Relaxed crystal structures

Fe3Co (Fm-3m), relaxed in r2SCAN:
{"group": "Fm-3m", "cell": {"a": 5.676}, "sites": [["Co", "4a", 0, 0, 0], ["Fe", "4b", 0.5, 0.5, 0.5], ["Fe", "8c", 0.25, 0.25, 0.25]]}
